Relaxed structures: Fm-3m HfN(100) on I-42d AgInTe2(110)

12 cells of HfN(100) on 2 of AgInTe2(110), with [011] along [1-10]; the film is strained by −0.6% and −4.1% in the plane and +0.9% along its normal. The learned potential PET-MAD placed the film on the substrate, for up to three pairs of terminations. DFT then relaxed up to 6 Å on each side of the interface, with the rest of the substrate held and the rest of the film rigid, and the same atoms of each slab alone.

The interface (20 Ag, 72 Hf, 20 In, 72 N and 40 Te atoms), relaxed in r2SCAN+rVV10:
224
Lattice="5.3875 7.4418 0 -10.2796 7.4418 0 0 0 50.4" pbc="T T F"
Te -1.247 6.55 7.435
Te -3.693 13.991 7.435
Te -6.416 10.289 7.936
Te 1.418 10.289 7.936
In -1.621 4.16 8.634
In -4.067 11.602 8.634
Ag -6.917 7.601 8.687
Ag 0.917 7.601 8.687
Ag -2.165 7.15 9.957
Ag -4.611 14.591 9.957
Te 0.016 2.611 10.265
In 2.587 3.719 10.258
Te -4.969 6.512 10.268
Te 2.864 6.512 10.268
Te -2.43 10.053 10.265
In 0.141 11.161 10.258
Te -3.843 2.807 12.53
Ag -1.223 3.721 12.51
Te -1.173 6.496 12.491
In -6.363 7.442 12.51
In 1.471 7.442 12.51
Te -6.289 10.248 12.53
Ag -3.669 11.163 12.51
Te -3.619 13.938 12.491
In 0 0 14.807
Te 0.073 2.807 14.787
Ag -5.14 3.721 14.807
Ag 2.694 3.721 14.807
Te -5.089 6.496 14.826
Te 2.744 6.496 14.826
In -2.446 7.442 14.807
Te -2.373 10.248 14.787
In -1.223 3.721 17.104
Te -8.983 6.527 17.123
Te -1.15 6.528 17.123
Ag -6.363 7.442 17.104
Ag 1.471 7.442 17.104
Te -6.312 10.217 17.084
Te 1.521 10.217 17.084
In -3.669 11.163 17.104
Ag 0 0 19.401
Te 0.05 2.775 19.42
In -5.14 3.721 19.401
In 2.694 3.721 19.401
Te -5.066 6.527 19.381
Te 2.767 6.527 19.381
Ag -2.446 7.442 19.401
Te -2.396 10.217 19.42
Te -3.843 2.807 21.717
Ag -1.223 3.721 21.697
Te -1.173 6.496 21.678
In -6.363 7.442 21.697
In 1.471 7.442 21.697
Te -6.289 10.248 21.717
Ag -3.669 11.163 21.697
Te -3.619 13.938 21.678
In 0 0 23.994
Te 0.073 2.807 23.975
Ag -5.14 3.721 23.994
Ag 2.694 3.721 23.994
Te -5.089 6.496 24.014
Te 2.744 6.496 24.014
In -2.446 7.442 23.994
Te -2.373 10.248 23.975
Te -6.28 10.005 26.063
Te 1.591 10.085 26.11
In -1.239 3.734 26.275
Ag -6.517 7.252 26.301
Ag 1.47 7.339 26.34
In -3.756 11.124 26.259
Te -1.201 6.554 26.386
Te -3.791 13.941 26.44
Ag 4.581 7.56 28.397
Ag -2.856 7.669 28.375
Te 0.171 2.672 28.518
Te -5.196 6.285 28.547
Te 2.4 6.004 28.583
Te -2.331 10.354 28.599
In -4.66 3.387 28.66
In -7.079 10.566 28.677
N -0.407 5.417 31.445
Hf -5.156 6.945 31.404
N 0.393 1.061 31.507
N -2.186 2.92 31.514
Hf -0.021 3.243 31.468
Hf 1.788 5.734 31.456
N -7.348 6.657 31.479
N -2.954 7.268 31.471
N 1.4 7.902 31.515
Hf 3.588 8.183 31.482
Hf -7.705 8.841 31.497
N -5.507 9.108 31.532
Hf -3.339 9.454 31.451
Hf 1.026 10.06 31.499
Hf -5.932 11.287 31.489
N -3.76 11.624 31.516
Hf -1.564 11.91 31.484
N 2.144 3.572 31.578
N -4.766 4.79 31.593
Hf -2.587 5.096 31.552
N 3.986 6.016 31.561
Hf -0.774 7.581 31.562
N -1.155 9.738 31.559
Hf -4.128 13.781 31.562
N -0.011 3.24 33.69
N -2.577 5.101 33.676
N 1.785 5.722 33.696
N -5.148 6.961 33.674
N -0.784 7.578 33.679
N 3.589 8.198 33.666
N -7.716 8.822 33.657
N -3.352 9.44 33.666
N 1.013 10.063 33.712
N -5.924 11.297 33.669
N -1.562 11.924 33.665
N -4.124 13.783 33.678
Hf 0.382 1.077 33.802
Hf -2.195 2.922 33.808
Hf 2.171 3.557 33.81
Hf -4.768 4.793 33.808
Hf -0.384 5.401 33.8
Hf 3.963 6.022 33.809
Hf -7.317 6.655 33.803
Hf -2.981 7.279 33.803
Hf 1.407 7.896 33.814
Hf -5.527 9.123 33.803
Hf -1.165 9.755 33.807
Hf -3.748 11.604 33.805
Hf -0.009 3.238 35.99
Hf -2.58 5.1 35.979
Hf 1.789 5.721 35.995
Hf -5.151 6.961 35.996
Hf -0.782 7.583 35.98
Hf 3.584 8.201 35.983
Hf -7.715 8.823 35.982
Hf -3.354 9.441 35.986
Hf 1.014 10.062 36.004
Hf -5.924 11.298 35.992
Hf -1.559 11.923 35.982
Hf -4.127 13.782 35.982
N 0.377 1.071 36.101
N -2.191 2.931 36.1
N 2.173 3.55 36.104
N -4.763 4.791 36.105
N -0.394 5.409 36.097
N 3.967 6.033 36.107
N -7.329 6.649 36.099
N -2.968 7.272 36.098
N 1.403 7.888 36.103
N -5.536 9.131 36.099
N -1.173 9.754 36.103
N -3.736 11.609 36.101
Hf 0.379 1.069 38.321
Hf -2.191 2.93 38.321
N -0.009 3.24 38.321
Hf 2.174 3.55 38.321
Hf -4.761 4.79 38.321
N -2.578 5.1 38.321
Hf -0.396 5.41 38.321
N 1.787 5.72 38.321
Hf 3.97 6.031 38.321
Hf -7.331 6.651 38.321
N -5.148 6.961 38.321
Hf -2.965 7.271 38.321
N -0.783 7.581 38.321
Hf 1.4 7.891 38.321
N 3.583 8.201 38.321
N -7.718 8.821 38.321
Hf -5.535 9.131 38.321
N -3.353 9.441 38.321
Hf -1.17 9.751 38.321
N 1.013 10.062 38.321
N -5.922 11.302 38.321
Hf -3.74 11.612 38.321
N -1.557 11.922 38.321
N -4.127 13.782 38.321
N 0.379 1.069 40.6
N -2.191 2.929 40.6
Hf -0.009 3.239 40.589
N 2.175 3.549 40.6
N -4.761 4.79 40.6
Hf -2.579 5.1 40.589
N -0.395 5.41 40.6
Hf 1.787 5.72 40.589
N 3.971 6.03 40.6
N -7.33 6.65 40.6
Hf -5.149 6.96 40.589
N -2.965 7.27 40.6
Hf -0.783 7.581 40.589
N 1.401 7.89 40.6
Hf 3.583 8.201 40.589
Hf -7.719 8.821 40.589
N -5.535 9.131 40.6
Hf -3.353 9.441 40.589
N -1.169 9.751 40.6
Hf 1.013 10.061 40.589
Hf -5.923 11.301 40.589
N -3.739 11.611 40.6
Hf -1.557 11.921 40.589
Hf -4.127 13.782 40.589
Hf 0.381 1.07 42.764
Hf -2.189 2.93 42.764
Hf 2.177 3.551 42.764
Hf -4.759 4.791 42.764
Hf -0.393 5.411 42.764
Hf 3.972 6.031 42.764
Hf -7.329 6.651 42.764
Hf -2.963 7.271 42.764
Hf 1.402 7.892 42.764
Hf -5.533 9.132 42.764
Hf -1.167 9.752 42.764
Hf -3.737 11.613 42.764
N -0.006 3.24 42.989
N -2.576 5.1 42.989
N 1.79 5.72 42.989
N -5.146 6.96 42.989
N -0.78 7.581 42.989
N 3.585 8.201 42.989
N -7.716 8.821 42.989
N -3.35 9.441 42.989
N 1.016 10.061 42.989
N -5.92 11.302 42.989
N -1.554 11.922 42.989
N -4.124 13.782 42.989

The strained slab of Fm-3m HfN(100) alone (72 Hf and 72 N atoms), relaxed in r2SCAN+rVV10:
144
Lattice="5.3875 7.4418 0 -10.2796 7.4418 0 0 0 25.6" pbc="T T F"
N 0.376 1.07 7.017
N -2.194 2.93 7.017
N 2.172 3.551 7.017
N -4.764 4.791 7.017
N -0.398 5.411 7.017
N 3.967 6.031 7.017
N -7.334 6.651 7.017
N -2.968 7.272 7.017
N 1.397 7.892 7.017
N -5.538 9.132 7.017
N -1.172 9.752 7.017
N -3.742 11.613 7.017
Hf -0.011 3.241 7.211
Hf -2.581 5.101 7.211
Hf 1.784 5.721 7.211
Hf -5.151 6.962 7.211
Hf -0.785 7.582 7.211
Hf 3.58 8.202 7.211
Hf -7.721 8.822 7.211
Hf -3.355 9.442 7.211
Hf 1.01 10.062 7.211
Hf -5.925 11.303 7.211
Hf -1.559 11.923 7.211
Hf -4.129 13.783 7.211
N -0.011 3.241 9.347
N -2.581 5.101 9.347
N 1.785 5.721 9.347
N -5.151 6.962 9.347
N -0.785 7.582 9.347
N 3.58 8.202 9.347
N -7.721 8.822 9.347
N -3.355 9.442 9.347
N 1.011 10.062 9.347
N -5.925 11.303 9.347
N -1.559 11.923 9.347
N -4.129 13.783 9.347
Hf 0.376 1.07 9.41
Hf -2.194 2.931 9.41
Hf 2.172 3.551 9.41
Hf -4.764 4.791 9.41
Hf -0.398 5.411 9.41
Hf 3.967 6.032 9.41
Hf -7.334 6.652 9.41
Hf -2.968 7.272 9.41
Hf 1.397 7.892 9.41
Hf -5.538 9.132 9.41
Hf -1.172 9.752 9.41
Hf -3.742 11.613 9.41
Hf -0.011 3.241 11.602
Hf -2.581 5.101 11.602
Hf 1.785 5.721 11.602
Hf -5.151 6.962 11.602
Hf -0.785 7.582 11.602
Hf 3.58 8.202 11.602
Hf -7.721 8.822 11.602
Hf -3.355 9.443 11.602
Hf 1.011 10.063 11.602
Hf -5.925 11.303 11.602
Hf -1.559 11.923 11.602
Hf -4.129 13.784 11.602
N 0.376 1.07 11.703
N -2.194 2.931 11.703
N 2.172 3.551 11.703
N -4.764 4.791 11.703
N -0.398 5.412 11.703
N 3.968 6.032 11.703
N -7.334 6.652 11.703
N -2.968 7.272 11.703
N 1.398 7.892 11.703
N -5.538 9.132 11.703
N -1.172 9.753 11.703
N -3.742 11.613 11.703
Hf 0.376 1.07 13.933
Hf -2.194 2.931 13.933
N -0.011 3.241 13.933
Hf 2.172 3.551 13.933
Hf -4.764 4.791 13.933
N -2.581 5.101 13.933
Hf -0.398 5.411 13.933
N 1.785 5.722 13.933
Hf 3.968 6.032 13.933
Hf -7.334 6.652 13.933
N -5.151 6.962 13.933
Hf -2.968 7.272 13.933
N -0.785 7.582 13.933
Hf 1.398 7.892 13.933
N 3.581 8.202 13.933
N -7.721 8.822 13.933
Hf -5.538 9.132 13.933
N -3.355 9.442 13.933
Hf -1.172 9.752 13.933
N 1.011 10.063 13.933
N -5.925 11.303 13.933
Hf -3.742 11.613 13.933
N -1.559 11.923 13.933
N -4.129 13.784 13.933
N 0.377 1.07 16.212
N -2.193 2.93 16.212
Hf -0.011 3.24 16.201
N 2.173 3.55 16.212
N -4.763 4.791 16.212
Hf -2.581 5.101 16.201
N -0.397 5.411 16.212
Hf 1.784 5.721 16.201
N 3.968 6.031 16.212
N -7.333 6.651 16.212
Hf -5.151 6.961 16.201
N -2.967 7.271 16.212
Hf -0.785 7.582 16.201
N 1.398 7.891 16.212
Hf 3.58 8.202 16.201
Hf -7.721 8.822 16.201
N -5.537 9.132 16.212
Hf -3.355 9.442 16.201
N -1.171 9.752 16.212
Hf 1.01 10.062 16.201
Hf -5.925 11.303 16.201
N -3.741 11.612 16.212
Hf -1.559 11.923 16.201
Hf -4.129 13.783 16.201
Hf 0.378 1.071 18.376
Hf -2.192 2.932 18.376
Hf 2.174 3.552 18.376
Hf -4.762 4.792 18.376
Hf -0.396 5.412 18.376
Hf 3.97 6.032 18.376
Hf -7.331 6.652 18.376
Hf -2.966 7.273 18.376
Hf 1.4 7.893 18.376
Hf -5.536 9.133 18.376
Hf -1.17 9.753 18.376
Hf -3.74 11.614 18.376
N -0.009 3.241 18.601
N -2.579 5.101 18.601
N 1.787 5.721 18.601
N -5.148 6.962 18.601
N -0.783 7.582 18.601
N 3.583 8.202 18.601
N -7.718 8.822 18.601
N -3.353 9.442 18.601
N 1.013 10.062 18.601
N -5.923 11.303 18.601
N -1.557 11.923 18.601
N -4.127 13.783 18.601
